Relaxed structures from a DFT study of an O vacancy near the interface of SiO2 on Si(001)

They can include metastable forms and reference structures, such as a clean host or a free molecule. Learned potentials proposed many of the starting structures, and made any amorphous part.

A reaction's end (FH7O85Si166), relaxed in HSE06:
259
Lattice="12.1738 0 0 0 12.1738 0 -0.3008 0.1299 29.8115" pbc="T T T"
O 0.97 8.334 0.033
O 5.975 6.088 0.125
Si 9.371 11.264 0.133
O 3.821 1.38 0.25
Si 2.465 8.96 0.417
O 10.431 10.116 0.52
Si 2.269 0.925 0.564
Si 4.485 5.564 0.641
Si 5.301 1.918 0.716
Si 7.463 6.634 0.686
Si 11.731 7.689 0.659
Si 7.129 10.576 0.654
Si 11.909 3.918 0.767
Si 9.562 3.3 0.926
O 9.867 0.333 1.022
Si 2.326 10.986 1.706
Si 3.521 7.348 1.835
Si 6.118 0.081 1.95
Si 1.119 2.439 1.969
Si 12.103 5.88 2.01
Si 7.207 8.6 1.954
Si 10.914 9.441 1.952
Si 4.825 3.745 2.071
Si 8.415 4.986 2.056
Si 9.659 1.407 2.24
Si 0.52 10.423 3.19
Si 4.175 11.564 3.166
Si 2.924 3.151 3.324
Si 1.769 6.652 3.277
Si 5.325 8.019 3.254
Si 6.641 4.296 3.42
Si 10.248 5.568 3.408
Si 9.041 9.1 3.354
Si 7.805 0.695 3.456
Si 11.584 1.787 3.464
Si 3.544 1.23 4.571
Si 1.126 8.556 4.563
Si 4.749 9.809 4.646
Si 10.875 3.686 4.703
Si 2.367 4.925 4.733
Si 5.991 6.189 4.653
Si 8.438 10.968 4.689
Si 12.12 12.117 4.742
Si 7.2 2.493 4.799
Si 9.651 7.352 4.783
Si 1.777 0.621 6.026
Si 5.326 1.845 6.029
Si 4.201 5.54 6.048
Si 11.521 7.983 6.037
Si 2.927 9.165 5.991
Si 6.588 10.377 6.026
Si 9.061 3.082 6.086
Si 0.52 4.315 6.054
Si 7.796 6.744 6.074
Si 10.253 11.568 6.065
Si 5.974 0.032 7.387
Si 9.654 1.242 7.411
Si 1.138 2.464 7.375
Si 4.772 3.687 7.387
Si 8.424 4.908 7.421
Si 12.096 6.142 7.399
Si 3.561 7.36 7.389
Si 7.198 8.569 7.422
Si 10.873 9.768 7.433
Si 2.35 10.98 7.39
Si 7.802 0.654 8.746
Si 11.485 1.87 8.745
Si 2.952 3.091 8.743
Si 6.595 4.275 8.764
Si 10.264 5.528 8.754
Si 1.746 6.73 8.756
Si 5.38 7.945 8.775
Si 9.033 9.16 8.782
Si 0.524 10.412 8.767
Si 4.16 11.591 8.757
Si -0.083 0.074 10.124
Si 3.556 1.267 10.102
Si 7.205 2.467 10.137
Si 10.884 3.698 10.112
Si 2.357 4.901 10.12
Si 5.977 6.094 10.131
Si 9.624 7.313 10.132
Si 1.115 8.559 10.089
Si 4.774 9.778 10.114
Si 8.424 11.017 10.107
Si 11.467 7.936 11.445
Si 2.937 9.15 11.436
Si 1.736 0.699 11.485
Si 5.362 1.866 11.49
Si 9.049 3.1 11.468
Si 0.551 4.274 11.483
Si 4.161 5.492 11.516
Si 7.803 6.682 11.502
Si 6.593 10.415 11.458
Si 10.249 11.652 11.46
Si 10.821 9.78 12.746
Si 2.336 10.995 12.738
Si 5.993 0.057 12.848
Si 9.68 1.316 12.848
Si -0.057 6.11 12.795
Si 3.531 7.348 12.828
Si 7.17 8.56 12.764
Si 1.161 2.496 12.933
Si 4.744 3.658 12.903
Si 8.418 4.857 12.904
Si 0.496 10.377 14.034
Si 5.362 7.986 14.145
Si 8.972 9.209 14.085
Si 4.122 11.576 14.131
Si 7.839 0.74 14.181
Si 10.327 5.502 14.157
Si 1.73 6.709 14.207
Si 11.479 1.92 14.275
Si 6.558 4.224 14.279
Si 2.973 3.067 14.381
Si 9.679 7.393 15.367
Si 1.092 8.593 15.44
Si -0.116 12.132 15.445
Si 5.966 6.174 15.472
Si 4.764 9.79 15.526
Si 8.392 11.046 15.451
Si 3.564 1.108 15.646
Si 7.143 2.392 15.744
Si 10.921 3.776 15.677
Si 2.376 4.987 15.707
Si 7.927 6.603 16.644
Si 11.318 8.367 16.717
Si 6.437 10.92 16.747
Si 1.765 0.075 16.823
Si 2.834 9.338 16.801
Si 10.314 11.306 16.768
Si 8.867 3.573 16.882
Si 5.54 1.026 16.976
Si 4.295 5.578 16.992
Si 0.567 4.464 17.144
O 8.258 5.078 17.127
O 10.779 9.806 17.262
O 2.326 10.793 17.323
H 4.758 4.337 17.68
O 7.829 7.644 17.895
H 10.077 12.14 17.973
O 1.064 3.265 18.139
O 11.648 7.521 18.056
O 3.07 8.38 18.131
O 1.23 0.713 18.215
O 6.85 10.159 18.155
O 9.188 3.095 18.416
Si 4.164 7.282 18.635
Si 11.833 6.049 18.675
Si 7.016 8.69 18.808
Si 1.598 2.049 19.041
O 10.357 5.444 18.962
O 5.531 8.073 18.988
Si 4.635 1.274 19.186
O 3.215 2.07 19.167
Si 9.675 4.119 19.582
O 4.375 11.964 19.824
O 0.441 6.26 20.074
O 3.743 6.652 20.122
O 5.64 2.087 20.165
H 2.706 5.142 20.235
O 7.822 8.848 20.192
O 0.804 1.918 20.445
O 10.798 3.375 20.432
F 2.383 4.29 20.427
O 8.443 4.613 20.469
H 2.141 11.018 20.593
O 6.132 5.748 20.774
H 2.347 8.017 20.976
O 10.6 0.862 21.146
O 8.011 1.461 21.089
O 8.742 11.147 21.147
Si 3.469 11.394 21.067
Si 11.562 2.174 21.165
Si 4.779 6.376 21.389
Si 6.553 2.01 21.495
Si 7.289 4.907 21.526
Si 0.497 6.934 21.544
Si 8.12 9.709 21.528
O 1.626 8.084 21.602
Si 9.125 0.444 21.667
O 4.185 10.109 21.737
O 11.271 7.619 21.954
O 6.705 3.507 22.083
O 3.354 0.376 22.197
O 5.099 7.737 22.161
O 6.723 9.86 22.313
O 4.113 5.282 22.352
O 9.173 9.003 22.502
O 5.867 1.071 22.631
O 0.792 5.736 22.587
Si 5.249 9.283 22.604
O 11.786 2.654 22.692
O 7.764 5.797 22.791
Si 4.345 1.147 23.205
O 3.926 2.698 23.167
O 9.956 4.538 23.195
Si 10.388 8.201 23.165
O 9.046 0.553 23.282
Si 3.912 4.243 23.572
Si 11.026 3.51 23.83
Si 8.96 5.622 23.864
Si 1.099 5.341 24.111
O 9.756 7.006 24.061
O 2.475 4.534 24.223
O 11.291 9.105 24.168
O 5.006 9.408 24.204
O 11.318 0.235 24.46
Si 9.877 0.944 24.601
O 4.25 0.463 24.677
O -0.064 4.356 24.673
O 5.056 4.496 24.695
O 10.154 2.524 24.762
O 1.185 6.681 24.991
O 1.715 11.989 24.958
O 4.819 7.039 25.155
O 8.418 5.111 25.288
Si 5.444 8.494 25.471
O 7.066 8.492 25.628
Si 0.239 12.135 25.6
Si 11.189 9.343 25.778
Si 3.1 12.273 25.757
O 9.1 0.461 25.91
Si 4.958 5.601 25.87
O 9.601 9.4 26.057
O -0.229 10.71 26.248
Si 1.135 7.361 26.449
O 2.264 8.515 26.516
O 0.333 1.274 26.586
O 11.873 8.106 26.587
Si 8.098 9.265 26.615
O 2.921 1.379 26.74
O 3.321 10.997 26.718
Si 7.766 5.07 26.758
O 3.689 5.219 26.772
O 6.293 5.727 26.756
O 7.499 10.757 26.809
O 4.816 8.967 26.89
O 7.476 3.551 27.206
Si 8.311 12.101 27.192
Si 3.322 9.478 27.261
Si 1.569 1.907 27.469
O 1.759 3.529 27.627
O 1.39 6.183 27.551
O 7.303 1.038 27.769
Si 2.482 4.991 27.807
O 8.733 5.88 27.779
O 8.205 8.482 28.022
Si 7.299 2.514 28.422
O 9.34 11.726 28.38
Si 8.745 7.161 28.802
O 1.288 1.206 28.903
O 3.009 9.399 28.851
H -0.167 4.284 29.169
H 6.042 10.49 29.223
O 5.903 2.586 29.256
O 3.158 5.176 29.271
O 8.559 2.818 29.378
O 10.267 7.426 29.353

A reaction's end (FH7O85Si166), relaxed in HSE06:
259
Lattice="12.1738 0 0 0 12.1738 0 -0.3008 0.1299 29.8115" pbc="T T T"
O 0.978 8.329 0.03
O 5.993 6.084 0.127
Si 9.388 11.263 0.127
O 3.835 1.379 0.249
Si 2.474 8.946 0.42
O 10.457 10.122 0.509
Si 2.285 0.924 0.574
Si 4.501 5.561 0.64
Si 11.734 7.685 0.648
Si 5.313 1.919 0.719
Si 7.477 6.628 0.696
Si 7.149 10.573 0.653
Si 11.93 3.915 0.762
Si 9.583 3.302 0.921
O 9.888 0.337 1.007
Si 2.351 10.98 1.699
Si 3.54 7.344 1.836
Si 6.141 0.082 1.944
Si 10.934 9.442 1.941
Si 1.143 2.443 1.972
Si 12.122 5.88 1.999
Si 7.228 8.599 1.954
Si 4.844 3.746 2.073
Si 8.438 4.982 2.057
Si 9.684 1.406 2.229
Si 0.547 10.418 3.178
Si 4.202 11.563 3.157
Si 2.948 3.153 3.325
Si 1.79 6.648 3.269
Si 5.347 8.017 3.25
Si 9.066 9.102 3.344
Si 7.832 0.696 3.445
Si 6.665 4.295 3.417
Si 10.274 5.567 3.401
Si 11.608 1.787 3.457
Si 3.578 1.23 4.562
Si 6.022 6.191 4.647
Si 1.158 8.556 4.552
Si 4.781 9.812 4.638
Si 10.909 3.688 4.694
Si 2.397 4.929 4.73
Si 8.473 10.972 4.675
Si -0.016 12.116 4.726
Si 7.236 2.494 4.79
Si 9.685 7.356 4.771
Si 1.813 0.622 6.013
Si 5.364 1.845 6.016
Si 0.554 4.317 6.046
Si 4.235 5.542 6.042
Si 11.556 7.982 6.024
Si 2.961 9.166 5.977
Si 6.626 10.379 6.011
Si 10.295 11.566 6.044
Si 9.098 3.086 6.074
Si 7.832 6.75 6.061
Si 6.022 0.035 7.37
Si 9.71 1.243 7.384
Si 1.184 2.468 7.36
Si 4.816 3.687 7.376
Si 8.467 4.917 7.405
Si -0.037 6.146 7.388
Si 3.604 7.367 7.378
Si 7.242 8.577 7.409
Si 10.914 9.77 7.415
Si 2.39 10.982 7.373
Si 7.866 0.649 8.713
Si 11.534 1.876 8.726
Si 2.999 3.088 8.731
Si 6.642 4.284 8.745
Si 10.307 5.535 8.741
Si 1.79 6.738 8.741
Si 0.564 10.413 8.746
Si 4.206 11.592 8.731
Si 5.427 7.957 8.761
Si 9.081 9.164 8.769
Si -0.035 0.077 10.097
Si 3.607 1.258 10.085
Si 7.285 2.466 10.088
Si 10.94 3.706 10.092
Si 2.417 4.909 10.096
Si 6.032 6.109 10.112
Si 9.676 7.321 10.12
Si 1.162 8.568 10.073
Si 4.823 9.794 10.097
Si 8.482 11.025 10.092
Si 5.455 1.851 11.42
Si 9.106 3.109 11.447
Si 11.519 7.948 11.433
Si 2.988 9.162 11.415
Si 6.647 10.43 11.437
Si 10.307 11.669 11.447
Si 1.782 0.673 11.463
Si 0.613 4.285 11.452
Si 4.219 5.508 11.494
Si 7.855 6.697 11.49
Si 7.217 8.58 12.745
Si 10.88 9.8 12.731
Si 2.369 10.976 12.75
Si 6.061 0.075 12.827
Si 9.733 1.333 12.838
Si 4.878 3.647 12.804
Si 0.024 6.123 12.772
Si 3.584 7.372 12.808
Si 1.228 2.491 12.874
Si 8.489 4.871 12.883
Si 10.404 5.528 14.124
Si 5.411 8.012 14.128
Si 9.015 9.263 14.05
Si 0.541 10.325 14.074
Si 4.186 11.578 14.095
Si 7.89 0.774 14.19
Si 11.554 1.942 14.238
Si 3.127 2.996 14.216
Si 1.805 6.711 14.202
Si 6.631 4.24 14.254
Si 9.744 7.445 15.292
Si 6.032 6.194 15.434
Si -0.069 12.146 15.407
Si 2.631 4.886 15.491
Si 1.109 8.537 15.541
Si 4.806 9.818 15.511
Si 8.423 11.074 15.459
Si 3.643 1.116 15.595
Si 11.021 3.809 15.649
Si 7.211 2.442 15.764
Si 7.994 6.683 16.557
Si 10.36 11.355 16.748
Si 1.813 0.135 16.768
Si 11.272 8.364 16.797
Si 2.876 9.393 16.801
Si 6.456 10.961 16.761
Si 8.963 3.661 16.883
Si 0.853 4.432 16.885
Si 5.566 1.081 17.002
Si 4.379 5.585 16.954
O 8.41 5.189 17.073
O 10.828 9.864 17.251
O 2.36 10.86 17.309
F 1.029 5.957 17.462
H 4.88 4.364 17.652
O 7.884 7.757 17.776
H 10.133 12.207 17.944
O 1.272 0.867 18.118
H 11.393 4.976 18.121
O 3.159 8.457 18.126
O 1.165 3.478 18.163
O 11.225 7.549 18.201
O 6.819 10.196 18.178
O 9.243 3.264 18.437
Si 4.189 7.293 18.612
Si 7.049 8.706 18.77
Si 1.588 2.167 19.008
Si 11.269 6.16 18.995
O 5.605 8.007 18.957
Si 4.588 1.346 19.219
O 3.191 2.208 19.255
O 9.813 5.769 19.598
Si 9.461 4.189 19.758
O 4.278 12.033 19.823
O 0.213 6.216 20.145
O 3.708 6.698 20.071
O 7.883 8.841 20.141
O 5.601 2.119 20.214
O 0.708 2.042 20.361
O 10.708 3.498 20.487
O 8.112 4.217 20.592
H 2.105 10.952 20.559
O 5.992 5.665 20.862
H 2.335 7.791 20.868
O 10.511 0.939 21.102
Si 11.477 2.253 21.136
O 8.671 11.173 21.104
Si 3.41 11.378 21.055
O 7.918 1.48 21.199
Si 4.621 6.337 21.383
O 1.659 7.968 21.529
Si 8.113 9.704 21.489
Si 6.444 1.99 21.587
Si 0.461 6.895 21.589
Si 9.066 0.452 21.667
Si 7.087 4.797 21.66
O 4.191 10.119 21.696
O 11.304 7.668 22.048
O 3.222 0.323 22.217
O 4.964 7.686 22.186
O 6.465 3.446 22.305
O 3.89 5.225 22.298
O 6.701 9.748 22.255
O 9.198 9.072 22.481
O 5.736 0.975 22.633
O 0.754 5.685 22.621
Si 5.207 9.237 22.57
O 11.749 2.668 22.676
O 7.688 5.744 22.821
Si 4.223 1.096 23.217
O 3.805 2.65 23.183
O 9.939 4.576 23.178
Si 10.36 8.243 23.202
O 9.041 0.47 23.284
Si 3.809 4.208 23.561
Si 10.972 3.512 23.817
Si 8.922 5.63 23.86
O 9.664 7.044 24.045
Si 1.038 5.311 24.156
O 11.248 9.13 24.232
O 4.997 9.406 24.175
O 2.403 4.49 24.288
O 11.295 0.249 24.496
Si 9.839 0.926 24.599
O 4.988 4.511 24.634
O 4.18 0.426 24.694
O 10.068 2.518 24.707
O -0.134 4.332 24.707
O 1.117 6.664 25.017
O 1.663 11.97 25.01
O 4.795 7.043 25.139
O 8.431 5.099 25.294
Si 5.423 8.497 25.448
O 7.044 8.494 25.631
Si 0.194 12.146 25.653
Si 4.927 5.595 25.832
Si 11.155 9.356 25.84
Si 3.051 12.259 25.796
O 9.056 0.46 25.909
O 9.568 9.396 26.113
O 11.888 10.732 26.317
Si 1.107 7.361 26.47
O 2.244 8.51 26.509
O 0.299 1.296 26.622
O 11.854 8.118 26.633
Si 8.056 9.262 26.64
Si 7.753 5.064 26.75
O 6.273 5.699 26.705
O 2.892 1.38 26.759
O 3.675 5.218 26.759
O 7.461 10.757 26.831
O 3.285 10.995 26.764
O 4.797 8.973 26.866
O 7.475 3.546 27.207
Si 8.287 12.096 27.2
Si 3.307 9.463 27.264
Si 1.549 1.919 27.492
O 1.75 3.539 27.644
O 1.386 6.19 27.573
O 7.293 1.036 27.793
Si 2.482 4.997 27.812
O 8.704 5.887 27.775
O 8.156 8.477 28.047
Si 7.304 2.518 28.43
O 9.337 11.719 28.369
Si 8.735 7.159 28.807
O 1.282 1.213 28.925
O 3.021 9.357 28.854
H -0.15 4.281 29.164
H 6.058 10.487 29.225
O 5.911 2.604 29.265
O 3.175 5.178 29.269
O 10.263 7.429 29.343
O 8.571 2.823 29.376
